Relaxed structures: Fm-3m RbH(100) on F-43m InP(100)

2 cells of RbH(100) on 2 of InP(100), with [010] along [001]; the film is strained by −1.2% and −1.2% in the plane and +0.4% along its normal. The learned potential PET-MAD placed the film on the substrate, for up to three pairs of terminations. DFT then relaxed up to 6 Å on each side of the interface, with the rest of the substrate held and the rest of the film rigid, and the same atoms of each slab alone.

The interface (14 H, 16 In, 16 P and 14 Rb atoms), relaxed in r2SCAN+rVV10:
60
Lattice="4.162 4.162 0 -4.162 4.162 0 0 0 56" pbc="T T F"
In -0.001 0.005 7.01
P 0.001 2.387 7.217
P 0.001 5.946 7.215
In -2.08 6.242 8.77
In 2.078 6.242 8.771
P -2.088 4.161 10.258
P 2.088 4.16 10.258
In 0 0 11.722
In 0 4.162 11.722
P 0 2.081 13.193
P 0 6.243 13.193
In -2.081 2.081 14.665
In 2.081 2.081 14.665
P -2.081 4.162 16.136
P 2.081 4.162 16.136
In 0 0 17.608
In 0 4.162 17.608
P 0 2.081 19.079
P 0 6.243 19.079
In -2.081 2.081 20.551
In 2.081 2.081 20.551
P -2.081 4.162 22.022
P 2.081 4.162 22.022
In 0 0 23.494
In 0 4.162 23.494
P 0.001 2.087 24.959
P 0.001 6.235 24.959
In -2.08 6.238 26.431
In 2.081 6.238 26.431
P -2.36 4.157 27.979
P 2.362 4.157 27.978
In 0.001 4.149 28.583
H 0.003 4.136 30.543
Rb -2.075 6.223 30.906
Rb 2.088 6.218 30.905
H 0.005 8.3 31.459
H -2.068 6.189 34.031
H 2.085 6.191 34.031
Rb 0.011 4.106 34.05
Rb 0.006 8.274 34.15
H 0.02 4.092 37.053
Rb -2.061 6.173 37.053
Rb 2.101 6.173 37.053
H 0.02 8.254 37.053
Rb 0.02 4.092 40.046
H -2.061 6.173 40.046
H 2.101 6.173 40.046
Rb 0.02 8.254 40.046
H 0.02 4.092 43.038
Rb -2.061 6.173 43.038
Rb 2.101 6.173 43.038
H 0.02 8.254 43.038
Rb 0.029 4.1 46.029
H -2.063 6.175 46.043
H 2.099 6.175 46.043
Rb 0.029 8.262 46.029
H 0.014 4.088 48.941
H 0.014 8.25 48.941
Rb -2.062 6.171 49.02
Rb 2.1 6.172 49.02

The strained slab of Fm-3m RbH(100) alone (14 H and 14 Rb atoms), relaxed in r2SCAN+rVV10:
28
Lattice="4.162 4.162 0 -4.162 4.162 0 0 0 32" pbc="T T F"
Rb -2.072 6.175 7.033
Rb 2.088 6.177 7.034
H 0.003 4.093 7.113
H 0.004 8.257 7.101
Rb 0.014 4.091 10.023
H -2.073 6.172 10.015
H 2.087 6.173 10.014
Rb 0.01 8.255 10.039
H 0.024 4.083 13.001
Rb -2.057 6.164 13.001
Rb 2.105 6.164 13.001
H 0.024 8.245 13.001
Rb 0.024 4.083 15.993
H -2.057 6.164 15.993
H 2.105 6.164 15.993
Rb 0.024 8.245 15.993
H 0.024 4.083 18.986
Rb -2.057 6.164 18.986
Rb 2.105 6.164 18.986
H 0.024 8.245 18.986
Rb 0.034 4.091 21.976
H -2.058 6.167 21.99
H 2.104 6.167 21.99
Rb 0.034 8.253 21.976
H 0.019 4.08 24.888
H 0.019 8.242 24.888
Rb -2.058 6.163 24.967
Rb 2.104 6.163 24.967

The interface (14 H, 16 In, 16 P and 14 Rb atoms), relaxed in r2SCAN+rVV10:
60
Lattice="4.162 4.162 0 -4.162 4.162 0 0 0 57.6" pbc="T T F"
P 0.004 6.188 6.959
In -1.606 6.25 8.781
In 1.603 6.253 8.791
P -2.086 4.17 10.193
P 2.081 4.167 10.189
In -0.003 0.025 11.688
In -0.002 4.137 11.684
P 0 2.081 13.152
P 0 6.243 13.152
In -2.081 2.081 14.624
In 2.081 2.081 14.624
P -2.081 4.162 16.095
P 2.081 4.162 16.095
In 0 0 17.567
In 0 4.162 17.567
P 0 2.081 19.038
P 0 6.243 19.038
In -2.081 2.081 20.51
In 2.081 2.081 20.51
P -2.081 4.162 21.981
P 2.081 4.162 21.981
In 0 0 23.453
In 0 4.162 23.453
P 0 2.081 24.924
P 0 6.243 24.924
In -2.084 2.106 26.394
In 2.083 2.116 26.39
P -2.211 4.202 27.873
P 2.183 4.194 27.895
In -0.026 3.85 29.003
In 0.005 7.741 29.576
P 0.032 2.101 30.836
H 1.463 2.099 30.778
Rb 1.989 4.351 32.528
Rb -2.12 4.195 32.638
H -0.116 6.35 33.148
H -2.159 4.283 35.734
H 2 4.317 35.725
Rb -0.062 2.215 35.781
Rb -0.09 6.386 35.841
H -0.077 2.221 38.758
Rb -2.158 4.302 38.758
Rb 2.004 4.302 38.758
H -0.077 6.383 38.758
Rb -0.077 2.221 41.751
H -2.158 4.302 41.751
H 2.004 4.302 41.751
Rb -0.077 6.383 41.751
H -0.077 2.221 44.743
Rb -2.158 4.302 44.743
Rb 2.004 4.302 44.743
H -0.077 6.383 44.743
Rb -0.067 2.229 47.734
H -2.159 4.305 47.748
H 2.003 4.305 47.748
Rb -0.067 6.391 47.734
H -0.082 2.218 50.646
H -0.082 6.38 50.646
Rb -2.159 4.301 50.724
Rb 2.003 4.301 50.724
